Relaxed surfaces of Sr2IrO4 (I41/acd)

Miller indices refer to the conventional cell with roughly a = 5.5 Å, c = 25.8 Å. A slab's termination, or an adsorbate's site, needn't be the most stable one. Unless it was free, the lattice is the bulk crystal's, which may come from another functional.

A (001) slab with Cl added as an adsorbate (1 Cl, 8 Ir, 32 O and 16 Sr atoms), relaxed in RPBE with the first 28 atoms held:
57
Lattice="5.5643 5.5643 0 -5.5643 5.5643 0 0 0 26.2012" pbc="T T F"
O 0 1.391 6.452
O -2.782 4.173 6.452
O 2.782 4.173 6.452
O 0 6.955 6.452
Sr 0 4.173 6.601
Sr -2.782 6.955 6.601
Sr 2.782 6.955 6.601
Sr 0 9.738 6.601
Ir 0 1.391 8.529
O -1.738 2.435 8.528
O 1.044 3.129 8.528
Ir -2.782 4.173 8.529
Ir 2.782 4.173 8.529
O -1.044 5.217 8.528
O 4.52 5.217 8.528
O -3.826 5.911 8.528
O 1.738 5.911 8.528
Ir 0 6.955 8.529
O -1.738 8 8.528
O 1.044 8.693 8.528
Sr 0 4.173 10.52
Sr -2.782 6.955 10.52
Sr 2.782 6.955 10.52
Sr 0 9.738 10.52
O 0 1.391 10.644
O -2.782 4.173 10.644
O 2.782 4.173 10.644
O 0 6.955 10.644
O -2.84 6.84 13.045
O 0.12 9.799 13.046
O 0.051 4.142 13.065
Sr 2.72 4.235 13.146
O 2.816 6.906 13.066
Sr -0.002 1.395 13.21
Sr -2.814 4.209 13.226
Sr -0.007 6.966 13.182
O -1.702 8.663 14.93
O -1.025 5.888 15.132
O 1.071 7.983 15.132
O 1.063 2.406 15.235
O -1.722 3.116 15.155
Ir 0.014 4.142 15.195
O 1.751 5.206 15.195
O 4.553 5.895 15.238
Ir -2.756 6.943 15.154
Ir 2.816 6.944 15.195
Ir 0.018 9.715 15.155
O -3.81 5.207 15.424
Sr 2.841 4.127 17.106
O -2.624 7.123 17.14
O -0.157 9.583 17.141
O 0 4.202 17.222
Sr 0.017 6.941 17.151
O 2.754 6.956 17.223
Sr 0.339 1.061 17.336
Sr -2.605 3.995 17.367
Cl -3.91 5.31 19.655

A (001) slab with Cl added as an adsorbate (1 Cl, 8 Ir, 32 O and 16 Sr atoms), relaxed in RPBE with the first 28 atoms held:
57
Lattice="5.5643 5.5643 0 -5.5643 5.5643 0 0 0 26.2012" pbc="T T F"
O 0 1.391 6.452
O -2.782 4.173 6.452
O 2.782 4.173 6.452
O 0 6.955 6.452
Sr 0 4.173 6.601
Sr -2.782 6.955 6.601
Sr 2.782 6.955 6.601
Sr 0 9.738 6.601
Ir 0 1.391 8.529
O -1.738 2.435 8.528
O 1.044 3.129 8.528
Ir -2.782 4.173 8.529
Ir 2.782 4.173 8.529
O -1.044 5.217 8.528
O 4.52 5.217 8.528
O -3.826 5.911 8.528
O 1.738 5.911 8.528
Ir 0 6.955 8.529
O -1.738 8 8.528
O 1.044 8.693 8.528
Sr 0 4.173 10.52
Sr -2.782 6.955 10.52
Sr 2.782 6.955 10.52
Sr 0 9.738 10.52
O 0 1.391 10.644
O -2.782 4.173 10.644
O 2.782 4.173 10.644
O 0 6.955 10.644
O 0.001 4.147 13.054
O -2.809 6.957 13.054
O 2.809 6.954 13.054
O -0.001 9.764 13.054
Sr 0 1.391 13.213
Sr -2.782 4.173 13.204
Sr 2.782 4.173 13.179
Sr 0 6.955 13.17
O -1.045 5.91 15.124
O 1.045 8.001 15.124
O 1.045 2.437 15.225
O -1.745 3.136 15.208
Ir 0.001 4.171 15.177
O -3.819 5.21 15.208
O 1.745 5.211 15.158
O 4.519 5.91 15.225
Ir -2.785 6.957 15.177
Ir 2.785 6.954 15.177
O -1.745 8.7 15.158
Ir -0.001 9.74 15.177
Sr 0 6.955 17.143
Sr -2.782 4.173 17.23
Sr 2.782 4.173 17.196
O -0.003 4.252 17.189
O -2.703 6.953 17.189
O 2.703 6.958 17.189
O 0.003 9.659 17.189
Sr 0 1.391 17.349
Cl 0 1.391 20.074

A (001) slab (8 Ir, 32 O and 16 Sr atoms), relaxed in RPBE with the first 28 atoms held:
56
Lattice="5.5643 5.5643 0 -5.5643 5.5643 0 0 0 26.2012" pbc="T T F"
O 0 1.391 6.452
O -2.782 4.173 6.452
O 2.782 4.173 6.452
O 0 6.955 6.452
Sr 0 4.173 6.601
Sr -2.782 6.955 6.601
Sr 2.782 6.955 6.601
Sr 0 9.738 6.601
Ir 0 1.391 8.529
O -1.738 2.435 8.528
O 1.044 3.129 8.528
Ir -2.782 4.173 8.529
Ir 2.782 4.173 8.529
O -1.044 5.217 8.528
O 4.52 5.217 8.528
O -3.826 5.911 8.528
O 1.738 5.911 8.528
Ir 0 6.955 8.529
O -1.738 8 8.528
O 1.044 8.693 8.528
Sr 0 4.173 10.52
Sr -2.782 6.955 10.52
Sr 2.782 6.955 10.52
Sr 0 9.738 10.52
O 0 1.391 10.644
O -2.782 4.173 10.644
O 2.782 4.173 10.644
O 0 6.955 10.644
O -0.007 4.174 13.058
O -2.786 6.962 13.058
O 2.778 6.962 13.058
O -0.007 9.739 13.058
Sr -0.002 1.394 13.183
Sr -2.784 4.175 13.183
Sr 2.782 4.173 13.182
Sr 0.001 6.955 13.182
O 1.039 2.44 15.175
O -1.742 3.131 15.176
Ir -0.005 4.177 15.172
O -3.831 5.221 15.17
O 1.733 5.221 15.165
O -1.049 5.915 15.171
O 4.514 5.916 15.171
Ir -2.787 6.96 15.173
Ir 2.777 6.959 15.172
O 1.039 8.003 15.174
O -1.744 8.698 15.179
Ir -0.006 9.741 15.173
Sr -0.002 1.389 17.101
Sr -2.787 4.176 17.101
Sr 2.771 4.182 17.102
Sr -0.013 6.964 17.101
O -0.001 4.18 17.248
O 2.776 6.955 17.248
O -2.787 6.956 17.25
O -0.003 9.743 17.25
